Relaxed structures from a DFT study of Si on In's site at the inversion domain boundary of the type IDB* on (10-10) in InN (P63mc)

They can include metastable forms and reference structures, such as a clean host or a free molecule. Learned potentials proposed many of the starting structures, and made any amorphous part.

A guest at one site (In143N144Si, charge +1), relaxed in r2SCAN:
288
Lattice="10.6427 0 0 0 11.4441 0 0 0 36.9844" pbc="T T T"
In 7.095 0 0.984
N 3.55 3.547 1
N 7.095 3.545 1.034
N 10.641 3.547 1
In 0 5.719 0.984
In 3.548 5.719 0.984
In 7.095 5.718 0.999
N 3.549 9.27 0.986
N 7.095 9.27 0.996
N 10.641 9.27 0.986
In 3.55 11.442 0.974
In 10.64 11.442 0.974
N 1.774 0.682 2.006
N 5.319 0.688 2.015
N 8.871 0.688 2.015
In 1.774 2.853 2.007
In 5.309 2.858 2.041
In 8.882 2.858 2.041
N 1.774 6.408 2.019
N 5.316 6.4 2.032
N 8.875 6.4 2.032
In 1.774 8.577 1.997
In 5.318 8.573 2.006
In 8.872 8.573 2.006
In 1.774 11.419 4.037
In 5.319 11.433 4.05
In 8.872 11.433 4.05
N 5.287 3.539 4.13
N 8.904 3.539 4.13
N 1.774 3.558 4.063
In 1.774 5.727 4.059
In 5.313 5.716 4.078
In 8.878 5.716 4.078
N 1.774 9.247 4.063
N 5.31 9.259 4.066
N 8.881 9.259 4.066
N 0.008 0.69 5.061
N 3.54 0.69 5.061
N 7.095 0.673 5.073
In 0.054 2.844 5.117
In 3.494 2.844 5.117
In 7.095 2.838 5.08
N 0.008 6.375 5.134
N 3.54 6.375 5.134
N 7.095 6.405 5.085
In 0.004 8.558 5.086
In 3.544 8.558 5.086
In 7.095 8.571 5.061
In 0.004 0.051 7.108
In 3.544 0.051 7.108
N 7.095 3.556 7.133
In 7.095 5.728 7.135
N 0.014 9.338 7.122
N 3.533 9.338 7.122
N 7.095 9.266 7.12
In 7.095 11.436 7.123
In 0.058 5.659 7.181
In 3.489 5.659 7.181
N 0.297 3.429 7.298
N 3.251 3.429 7.298
N 1.774 0.988 8.012
N 5.319 0.697 8.097
N 8.872 0.697 8.097
Si 1.774 2.788 8.109
In 5.275 2.891 8.106
In 8.916 2.891 8.106
N 1.774 6.449 8.138
N 5.291 6.365 8.11
N 8.9 6.365 8.11
In 1.774 8.622 8.106
In 5.304 8.6 8.097
In 8.887 8.6 8.097
N 1.774 2.984 9.901
In 1.774 0.737 10.2
N 5.322 2.89 10.247
N 8.869 2.89 10.247
In 5.331 0.683 10.261
In 8.859 0.683 10.261
In 1.774 6.439 10.288
In 5.318 6.402 10.277
In 8.873 6.402 10.277
N 1.774 8.641 10.259
N 5.314 8.607 10.252
N 8.876 8.607 10.252
N 0.028 0.042 11.211
N 3.52 0.042 11.211
In 0.027 3.577 11.153
In 3.521 3.577 11.153
In 7.095 3.573 11.239
In 0.002 9.308 11.244
In 3.546 9.308 11.244
In 7.095 9.274 11.243
N 0.011 5.726 11.258
N 3.537 5.726 11.258
N 7.095 5.733 11.263
N 7.095 11.442 11.253
N 0.029 2.888 13.21
N 3.519 2.888 13.21
In 0.011 0.72 13.289
In 3.537 0.72 13.289
In 7.095 0.712 13.308
N 7.095 2.878 13.282
In 0.001 6.438 13.312
In 3.547 6.438 13.312
In 7.095 6.435 13.32
N 0 8.609 13.287
N 3.547 8.609 13.287
N 7.095 8.602 13.297
N 1.774 0.019 14.306
N 5.31 0.022 14.299
N 8.881 0.022 14.299
In 1.774 3.576 14.299
In 5.303 3.564 14.284
In 8.887 3.564 14.284
N 1.774 5.745 14.321
N 5.317 5.734 14.316
N 8.874 5.734 14.316
In 1.774 9.29 14.324
In 5.32 9.291 14.323
In 8.871 9.291 14.323
N 1.774 2.877 16.34
N 5.312 2.877 16.332
N 8.878 2.877 16.332
In 1.774 0.705 16.368
In 5.317 0.706 16.364
In 8.874 0.706 16.364
In 1.774 6.428 16.38
In 5.32 6.423 16.375
In 8.871 6.423 16.375
N 1.774 8.599 16.365
N 5.32 8.596 16.364
N 8.87 8.596 16.364
N 0.001 0.013 17.386
N 3.547 0.013 17.386
N 7.095 0.015 17.376
In 0.002 3.562 17.386
In 3.546 3.562 17.386
In 7.095 3.559 17.369
N 0 5.733 17.393
N 3.547 5.733 17.393
N 7.095 5.73 17.387
In 0 9.285 17.399
In 3.548 9.285 17.399
In 7.095 9.285 17.396
In 0 0.698 19.445
In 3.547 0.698 19.445
In 7.095 0.699 19.439
N 0.001 2.87 19.43
N 3.547 2.87 19.43
N 7.095 2.871 19.418
In 7.095 6.418 19.445
N 0 8.592 19.442
N 3.548 8.592 19.442
N 7.095 8.591 19.438
In 0 6.419 19.451
In 3.548 6.419 19.451
N 1.774 0.008 20.466
N 5.323 0.008 20.463
N 8.867 0.008 20.463
In 1.774 3.558 20.467
In 5.324 3.557 20.462
In 8.867 3.557 20.462
N 1.774 5.729 20.47
N 5.323 5.728 20.468
N 8.868 5.728 20.468
In 1.774 9.28 20.474
In 5.322 9.28 20.472
In 8.868 9.28 20.472
In 1.774 0.693 22.524
In 5.322 0.693 22.522
In 8.868 0.693 22.522
N 1.774 2.866 22.514
N 5.322 2.866 22.511
N 8.868 2.866 22.511
In 1.774 6.415 22.527
In 5.322 6.414 22.525
In 8.869 6.414 22.525
N 1.774 8.587 22.52
N 5.322 8.587 22.518
N 8.869 8.587 22.518
N -0.001 0.006 23.545
N 3.548 0.006 23.545
N 7.095 0.005 23.545
In -0.001 3.558 23.539
In 3.549 3.558 23.539
In 7.095 3.558 23.539
N -0.001 5.727 23.548
N 3.548 5.727 23.548
N 7.095 5.727 23.548
In 0 9.281 23.542
In 3.548 9.281 23.542
In 7.095 9.281 23.542
In 0 0.69 25.607
In 3.548 0.69 25.607
In 7.095 0.69 25.607
N 0 2.856 25.59
N 3.548 2.856 25.59
N 7.095 2.856 25.59
In 0 6.411 25.609
In 3.548 6.411 25.609
In 7.095 6.411 25.609
N 0 8.577 25.592
N 3.548 8.577 25.592
N 7.095 8.577 25.592
N 1.774 0.016 26.602
N 5.322 0.016 26.602
N 8.869 0.016 26.602
In 1.774 3.529 26.598
In 5.322 3.529 26.597
In 8.869 3.529 26.597
N 1.774 5.737 26.605
N 5.322 5.737 26.604
N 8.869 5.737 26.604
In 1.774 9.252 26.597
In 5.321 9.252 26.597
In 8.869 9.252 26.597
In 1.774 0.035 28.765
In 5.321 0.035 28.765
In 8.869 0.035 28.765
N 1.774 3.548 28.763
N 5.321 3.548 28.762
N 8.869 3.548 28.762
In 1.774 5.755 28.767
In 5.321 5.755 28.767
In 8.869 5.755 28.767
N 1.774 9.271 28.762
N 5.321 9.271 28.761
N 8.869 9.271 28.761
N 0 0.708 29.772
N 3.548 0.708 29.772
N 7.095 0.708 29.772
In -0.001 2.874 29.758
In 3.548 2.874 29.758
In 7.095 2.874 29.757
N 0 6.429 29.775
N 3.548 6.429 29.775
N 7.095 6.429 29.774
In 0 8.596 29.754
In 3.548 8.596 29.754
In 7.095 8.596 29.754
In -0.001 0.004 31.82
In 3.548 0.004 31.82
In 7.095 0.004 31.819
N 3.55 3.557 31.823
N 7.095 3.557 31.821
N 10.641 3.557 31.823
In -0.001 5.726 31.823
In 3.549 5.726 31.823
In 7.095 5.726 31.823
N -0.001 9.279 31.818
N 3.549 9.279 31.818
N 7.095 9.279 31.817
N 1.774 0.697 32.844
N 5.322 0.697 32.846
N 8.868 0.697 32.846
In 1.774 2.869 32.842
In 5.324 2.87 32.846
In 8.867 2.87 32.846
N 1.774 6.418 32.848
In 1.774 8.591 32.836
In 5.322 8.591 32.838
In 8.868 8.591 32.838
N 5.322 6.418 32.851
N 8.868 6.418 32.851
In 1.774 0.003 34.888
In 5.324 0.004 34.89
In 8.867 0.004 34.89
N 1.774 3.553 34.903
N 5.327 3.553 34.909
N 8.863 3.553 34.909
In 1.774 5.725 34.893
In 5.324 5.725 34.897
In 8.867 5.725 34.897
N 1.774 9.276 34.894
N 5.324 9.276 34.897
N 8.867 9.276 34.897
N 0 0.692 35.92
N 3.548 0.692 35.92
N 7.095 0.694 35.928
In 3.55 2.863 35.921
In 7.095 2.865 35.943
In 10.641 2.863 35.921
N 0 6.412 35.927
N 3.548 6.412 35.927
N 7.095 6.41 35.939
In 0 8.584 35.911
In 3.548 8.584 35.911
In 7.095 8.584 35.92

A guest at one site (In143N144Si, charge +1), relaxed in r2SCAN:
288
Lattice="10.6427 0 0 0 11.4441 0 0 0 36.9844" pbc="T T T"
In 0.001 0.014 1
In 3.532 0.022 1.014
In 7.112 0.022 1.014
N 0.001 3.57 0.986
N 3.541 3.567 0.996
N 7.103 3.567 0.996
In 0.001 5.742 0.976
In 3.545 5.741 0.981
In 7.099 5.741 0.981
N 0.001 9.289 0.993
N 3.541 9.296 0.998
N 7.103 9.296 0.998
N 5.322 0.708 2.024
In 1.765 2.88 2.011
In 5.322 2.878 1.998
In 8.879 2.881 2.011
N 1.771 6.427 2.017
N 5.322 6.435 2.003
N 8.873 6.427 2.017
In 1.771 8.599 2.012
In 5.322 8.605 2.001
In 8.873 8.599 2.012
N 1.749 0.706 2.082
N 8.895 0.706 2.082
In 5.322 5.751 4.045
In 1.759 0.016 4.127
In 5.322 0.02 4.064
In 8.885 0.016 4.127
N 1.743 3.555 4.076
N 5.322 3.58 4.051
N 8.901 3.555 4.076
In 1.756 5.745 4.06
In 8.888 5.745 4.06
N 1.774 9.303 4.071
N 5.322 9.293 4.063
N 8.87 9.303 4.071
N 3.547 0.73 5.08
N 7.098 0.73 5.081
In 0.001 2.829 5.112
In 3.549 2.895 5.055
In 7.095 2.895 5.055
N 3.542 6.422 5.071
N 7.102 6.422 5.071
N 0.001 6.497 5.085
In 3.55 8.588 5.069
In 7.095 8.589 5.069
In 0.001 8.662 5.093
N 0.001 0.599 5.407
Si 0.001 0.008 7.116
In 3.503 0.031 7.108
In 7.142 0.031 7.109
N 0.001 3.629 7.106
N 3.522 3.567 7.12
N 7.122 3.566 7.12
In 0.001 5.775 7.118
In 3.529 5.751 7.127
In 7.115 5.751 7.127
N 3.546 9.324 7.115
N 7.099 9.324 7.115
N 0.001 9.646 7.116
N 1.487 0.588 7.944
N 9.158 0.589 7.944
N 5.322 0.699 8.078
In 1.733 2.86 8.064
In 5.322 2.916 8.097
In 8.911 2.86 8.064
N 5.322 6.413 8.093
N 1.759 6.513 8.076
N 8.885 6.513 8.076
In 5.322 8.628 8.108
In 1.75 8.721 8.106
In 8.895 8.72 8.106
In 1.726 0.613 10.196
In 8.918 0.613 10.196
In 5.322 0.674 10.249
N 1.772 2.805 10.203
N 8.871 2.805 10.203
N 5.321 2.878 10.247
In 1.768 6.424 10.242
In 8.875 6.424 10.242
In 5.322 6.376 10.259
N 1.763 8.629 10.253
N 5.322 8.583 10.259
N 8.88 8.629 10.253
In 0 3.524 11.209
In 3.529 3.533 11.22
In 7.114 3.533 11.22
N 0 5.695 11.224
N 3.529 5.702 11.231
N 7.114 5.702 11.231
In 3.552 9.268 11.248
In 7.092 9.268 11.248
N 3.523 11.435 11.193
N 7.12 11.435 11.192
In 0 9.262 11.285
N 0 11.418 11.259
In 0 0.694 13.308
In 3.535 0.685 13.274
In 7.108 0.685 13.274
N 0 2.86 13.267
N 3.541 2.851 13.27
N 7.102 2.851 13.27
In 0 6.387 13.299
In 3.544 6.402 13.297
In 7.099 6.402 13.296
N 0 8.556 13.313
N 3.545 8.573 13.29
N 7.098 8.573 13.29
In 1.774 3.538 14.314
In 5.321 3.535 14.3
In 8.869 3.538 14.314
N 1.775 5.708 14.313
N 5.321 5.708 14.302
N 8.868 5.708 14.313
In 1.775 9.257 14.33
In 5.321 9.261 14.318
In 8.867 9.257 14.33
N 1.775 11.431 14.306
N 5.321 11.436 14.276
N 8.868 11.431 14.306
In 5.321 0.678 16.349
N 5.321 2.849 16.347
In 1.775 0.678 16.369
In 8.867 0.678 16.369
N 1.772 2.849 16.357
N 8.87 2.849 16.357
In 1.773 6.399 16.373
In 5.321 6.399 16.364
In 8.869 6.399 16.373
N 1.775 8.571 16.371
N 5.321 8.572 16.36
N 8.868 8.571 16.371
In 0 3.538 17.394
In 3.549 3.537 17.389
In 7.093 3.537 17.389
N 0 5.709 17.391
N 3.549 5.709 17.388
N 7.093 5.709 17.388
In 0 9.261 17.402
In 3.55 9.261 17.399
In 7.092 9.261 17.399
N 0 11.433 17.387
N 3.553 11.433 17.382
N 7.089 11.433 17.382
In -0.001 0.679 19.445
In 3.549 0.679 19.441
In 7.092 0.679 19.441
N -0.001 2.85 19.439
N 3.548 2.851 19.435
N 7.094 2.851 19.435
In -0.001 6.4 19.448
In 3.548 6.4 19.445
In 7.094 6.4 19.445
N -0.001 8.572 19.446
N 3.548 8.572 19.443
N 7.094 8.572 19.443
In 1.774 3.541 20.469
In 5.321 3.541 20.469
In 8.867 3.541 20.469
N 1.774 5.713 20.469
N 5.321 5.712 20.47
N 8.867 5.713 20.469
In 1.774 9.264 20.474
In 5.321 9.263 20.475
In 8.867 9.264 20.474
N 1.775 11.436 20.466
N 5.321 11.435 20.468
N 8.867 11.436 20.466
In 1.774 0.681 22.524
In 5.321 0.682 22.524
In 8.868 0.681 22.524
N 1.774 2.854 22.519
N 5.321 2.854 22.519
N 8.868 2.854 22.519
In 1.773 6.403 22.525
In 5.321 6.403 22.525
In 8.868 6.403 22.525
N 1.773 8.576 22.522
N 5.321 8.576 22.523
N 8.868 8.576 22.522
In -0.001 3.549 23.542
In 3.547 3.549 23.542
In 7.094 3.549 23.542
N -0.001 5.718 23.549
N 3.547 5.718 23.549
N 7.094 5.718 23.549
In -0.001 9.272 23.544
In 3.547 9.272 23.545
In 7.094 9.272 23.545
N -0.001 11.441 23.548
N 3.547 11.441 23.549
N 7.094 11.441 23.549
In -0.001 0.685 25.609
In 3.547 0.686 25.609
In 7.094 0.686 25.609
N -0.001 2.852 25.594
N 3.547 2.852 25.595
N 7.094 2.852 25.595
In -0.001 6.408 25.608
In 3.547 6.408 25.608
In 7.095 6.408 25.608
N -0.001 8.574 25.597
N 3.547 8.574 25.597
N 7.095 8.574 25.597
N 1.773 0.014 26.607
N 5.321 0.014 26.607
N 8.868 0.014 26.607
In 1.773 3.528 26.599
In 5.321 3.528 26.599
In 8.868 3.528 26.599
N 1.773 5.735 26.604
N 5.321 5.735 26.604
N 8.868 5.735 26.604
In 1.773 9.251 26.601
In 5.321 9.251 26.601
In 8.868 9.251 26.601
In 1.774 0.037 28.77
In 5.321 0.037 28.769
In 8.868 0.037 28.77
N 1.774 3.551 28.764
N 5.321 3.551 28.764
N 8.868 3.551 28.764
In 1.774 5.759 28.765
In 5.321 5.759 28.765
In 8.868 5.759 28.765
N 1.774 9.274 28.766
N 5.321 9.274 28.766
N 8.868 9.274 28.766
N 0 0.712 29.777
N 3.548 0.712 29.78
N 7.094 0.712 29.78
In 0 2.879 29.756
In 3.548 2.879 29.758
In 7.094 2.879 29.758
N 0 6.435 29.772
N 3.548 6.435 29.773
N 7.094 6.435 29.773
In 0 8.601 29.757
In 3.548 8.602 29.759
In 7.094 8.602 29.759
In 0 0.013 31.826
In 3.549 0.014 31.83
In 7.093 0.014 31.83
N 0 3.566 31.819
N 3.549 3.566 31.821
N 7.093 3.566 31.821
In 0 5.735 31.82
In 3.549 5.735 31.821
In 7.094 5.735 31.821
N 0 9.289 31.821
N 3.549 9.289 31.823
N 7.094 9.289 31.823
In 1.774 2.88 32.838
In 5.321 2.88 32.844
In 8.869 2.88 32.838
N 1.774 6.43 32.845
N 5.321 6.431 32.849
N 8.869 6.43 32.845
In 1.774 8.603 32.84
In 5.321 8.604 32.846
In 8.869 8.603 32.84
N 1.773 0.708 32.855
N 5.321 0.706 32.867
N 8.869 0.708 32.855
In 1.773 0.018 34.901
In 5.322 0.021 34.917
In 8.87 0.018 34.901
N 1.774 3.569 34.897
N 5.322 3.568 34.905
N 8.869 3.569 34.897
In 1.774 5.741 34.889
In 5.322 5.741 34.894
In 8.869 5.741 34.889
N 1.774 9.292 34.899
N 5.322 9.294 34.906
N 8.87 9.292 34.899
N 0 0.707 35.943
In 0 2.88 35.914
In 3.544 2.88 35.919
In 7.099 2.88 35.919
N 0 6.431 35.92
N 3.546 6.432 35.924
N 7.097 6.432 35.924
In 0 8.602 35.916
In 3.546 8.605 35.921
In 7.098 8.605 35.921
N 3.54 0.707 35.952
N 7.103 0.707 35.951

A guest at one site (In143N144Si, charge +1), relaxed in r2SCAN:
288
Lattice="10.6427 0 0 0 11.4441 0 0 0 36.9844" pbc="T T T"
In 3.54 0 0.984
In 7.1 0 0.984
N 10.642 3.571 0.989
In 3.539 5.727 0.993
In 7.101 5.727 0.993
In 10.642 5.74 0.975
N 3.537 9.272 0.992
N 7.103 9.272 0.992
N 10.642 9.262 0.986
In 10.641 11.432 0.968
N 3.512 3.551 1.055
N 7.128 3.551 1.055
N 1.761 0.7 2.006
N 5.32 0.686 2.004
N 8.879 0.699 2.006
In 1.719 2.856 2.047
In 5.32 2.852 2.013
In 8.921 2.856 2.046
N 1.766 6.397 2.042
N 5.32 6.414 2.005
N 8.875 6.397 2.042
In 1.769 8.585 2.018
In 5.32 8.584 1.994
In 8.872 8.585 2.018
In 5.32 5.728 4.046
In 5.32 11.441 4.045
In 1.75 0.075 4.057
In 8.89 0.075 4.057
N 5.32 3.548 4.069
In 1.727 5.676 4.072
In 8.913 5.676 4.072
N 1.756 9.345 4.056
N 5.32 9.266 4.052
N 8.885 9.345 4.056
N 1.486 3.441 4.213
N 9.154 3.44 4.213
N 3.519 6.39 5.046
N 7.121 6.39 5.046
In 3.528 8.578 5.043
In 7.112 8.578 5.043
N 3.543 0.704 5.059
N 7.096 0.704 5.059
N 10.641 1.045 5.053
Si 10.641 2.848 5.053
In 3.504 2.858 5.068
In 7.135 2.858 5.068
N 10.641 6.452 5.064
In 10.641 8.598 5.052
N 10.641 3.451 6.754
In 10.641 0.073 7.081
N 3.545 3.582 7.086
N 7.094 3.582 7.086
In 3.545 5.745 7.121
In 7.095 5.745 7.122
In 10.641 5.68 7.067
N 3.539 9.273 7.091
N 7.101 9.273 7.091
N 10.641 9.353 7.073
In 3.551 11.437 7.112
In 7.089 11.437 7.112
In 1.754 2.882 8.012
In 8.886 2.882 8.012
N 1.773 0.694 8.073
N 5.32 0.684 8.09
N 8.866 0.694 8.073
In 5.32 2.892 8.085
N 1.741 6.384 8.084
N 5.32 6.414 8.099
N 8.899 6.384 8.084
In 1.753 8.615 8.084
In 5.32 8.619 8.098
In 8.887 8.615 8.084
In 1.768 0.695 10.243
In 8.873 0.695 10.243
N 1.752 2.909 10.173
N 5.321 2.883 10.234
N 8.889 2.909 10.173
N 1.769 8.6 10.234
N 8.872 8.6 10.234
In 5.321 0.675 10.26
In 1.766 6.395 10.258
In 5.321 6.404 10.269
In 8.875 6.395 10.258
N 5.321 8.611 10.25
N -0.001 0.008 11.238
N 3.536 0.007 11.239
N 7.105 0.007 11.239
In -0.001 3.563 11.231
In 3.535 3.559 11.213
In 7.106 3.559 11.213
N 3.542 5.722 11.246
N 7.099 5.722 11.246
In -0.001 9.283 11.239
In 3.54 9.283 11.239
In 7.102 9.283 11.239
N -0.001 5.724 11.259
In 0 0.699 13.304
In 3.544 0.703 13.303
In 7.098 0.703 13.303
N 0 2.868 13.276
N 3.54 2.872 13.266
N 7.103 2.872 13.266
In 0 6.428 13.314
In 3.545 6.423 13.307
In 7.097 6.423 13.307
N 0 8.597 13.289
N 3.545 8.593 13.288
N 7.097 8.593 13.288
N 1.773 0.007 14.317
N 5.321 0.008 14.31
N 8.869 0.007 14.317
In 1.773 3.556 14.316
In 5.321 3.554 14.301
In 8.869 3.556 14.316
N 1.773 5.728 14.321
N 5.321 5.726 14.313
N 8.869 5.728 14.321
In 1.774 9.279 14.325
In 5.321 9.278 14.319
In 8.869 9.279 14.325
In 1.774 0.694 16.375
In 5.321 0.694 16.37
In 8.869 0.694 16.376
N 1.774 2.866 16.361
N 5.321 2.867 16.35
N 8.869 2.866 16.361
In 1.774 6.416 16.379
In 5.321 6.414 16.373
In 8.869 6.416 16.379
N 1.774 8.587 16.369
N 5.321 8.587 16.364
N 8.869 8.587 16.369
N 0 0.003 17.396
N 3.549 0.003 17.393
N 7.094 0.003 17.393
In 0 3.553 17.397
In 3.55 3.552 17.393
In 7.093 3.552 17.393
N 0 5.724 17.398
N 3.549 5.724 17.396
N 7.094 5.724 17.396
In 0 9.275 17.402
In 3.549 9.275 17.399
In 7.094 9.275 17.399
In 3.548 0.691 19.449
In 7.095 0.691 19.449
N 0 2.862 19.444
N 3.549 2.863 19.441
N 7.095 2.863 19.441
N 0 8.584 19.448
N 3.548 8.584 19.446
N 7.095 8.584 19.446
In 0 0.691 19.451
In 0 6.412 19.453
In 3.549 6.412 19.451
In 7.095 6.412 19.451
N 1.775 0.002 20.474
N 5.322 0.001 20.474
N 8.869 0.002 20.474
In 1.775 3.551 20.474
In 5.322 3.551 20.474
In 8.868 3.551 20.474
N 1.775 5.723 20.476
N 5.322 5.723 20.476
N 8.869 5.723 20.476
In 1.775 9.274 20.476
In 5.322 9.274 20.476
In 8.869 9.274 20.476
In 1.774 0.689 22.529
In 5.322 0.689 22.529
In 8.869 0.689 22.529
N 1.774 2.862 22.524
N 5.322 2.862 22.524
N 8.869 2.862 22.525
In 1.774 6.411 22.53
In 5.322 6.411 22.53
In 8.869 6.411 22.53
N 1.774 8.583 22.526
N 5.322 8.583 22.526
N 8.869 8.583 22.526
In 0 3.556 23.547
In 3.548 3.556 23.547
In 7.096 3.556 23.547
In 0 9.278 23.547
In 3.548 9.278 23.546
In 7.096 9.278 23.546
N 0 0.003 23.554
N 3.548 0.003 23.554
N 7.095 0.003 23.554
N 0 5.724 23.555
N 3.548 5.724 23.555
N 7.096 5.724 23.555
In 0 0.69 25.612
In 3.548 0.69 25.611
In 7.095 0.69 25.611
N 0 2.856 25.602
N 3.548 2.856 25.601
N 7.095 2.856 25.601
In 0 6.411 25.614
In 3.548 6.411 25.613
In 7.096 6.411 25.613
N 0 8.577 25.6
N 3.548 8.577 25.6
N 7.095 8.577 25.6
N 1.774 0.017 26.609
N 5.322 0.017 26.609
N 8.869 0.017 26.609
In 1.775 3.53 26.605
In 5.322 3.53 26.604
In 8.869 3.53 26.605
N 1.774 5.738 26.611
N 5.322 5.738 26.611
N 8.869 5.738 26.611
In 1.774 9.254 26.601
In 5.322 9.253 26.601
In 8.869 9.254 26.601
In 1.775 0.039 28.769
In 5.321 0.039 28.768
In 8.868 0.039 28.769
N 1.776 3.552 28.774
N 5.321 3.553 28.772
N 8.867 3.552 28.774
In 1.775 5.76 28.771
In 5.321 5.76 28.77
In 8.868 5.76 28.771
N 1.775 9.275 28.768
N 5.321 9.275 28.767
N 8.868 9.275 28.768
N 0 0.713 29.777
N 3.549 0.712 29.78
N 7.094 0.712 29.78
In 0 2.878 29.762
In 3.55 2.879 29.766
In 7.093 2.879 29.766
N 0 6.434 29.778
N 3.549 6.434 29.781
N 7.094 6.434 29.782
In 0 8.6 29.756
In 3.548 8.6 29.758
In 7.094 8.6 29.758
In 0 0.009 31.822
In 3.55 0.009 31.825
In 7.092 0.009 31.825
N 0 3.561 31.83
N 3.553 3.561 31.836
N 7.089 3.561 31.836
In 0 5.73 31.823
In 3.55 5.73 31.827
In 7.092 5.73 31.827
N 0 9.284 31.821
N 3.55 9.284 31.824
N 7.092 9.284 31.824
N 1.774 0.702 32.848
N 8.868 0.702 32.848
In 1.775 2.873 32.846
In 8.866 2.873 32.846
In 1.774 8.596 32.836
In 5.321 8.595 32.845
In 8.868 8.596 32.836
N 5.321 0.703 32.859
In 5.321 2.875 32.867
N 1.774 6.423 32.85
N 5.321 6.421 32.862
N 8.868 6.423 32.85
In 1.775 0.008 34.889
In 5.32 0.011 34.901
In 8.866 0.008 34.889
N 1.776 3.558 34.91
N 5.32 3.554 34.944
N 8.865 3.558 34.91
In 1.774 5.729 34.891
In 5.321 5.728 34.905
In 8.867 5.729 34.891
N 1.775 9.281 34.896
N 5.32 9.281 34.906
N 8.866 9.281 34.896
N -0.001 0.695 35.921
N 3.543 0.699 35.933
N 7.098 0.699 35.933
In -0.001 2.866 35.917
N -0.001 6.421 35.921
N 3.542 6.414 35.936
N 7.099 6.414 35.936
In -0.001 8.59 35.906
In 3.544 8.587 35.916
In 7.097 8.587 35.916
In 3.534 2.869 35.952
In 7.107 2.869 35.952
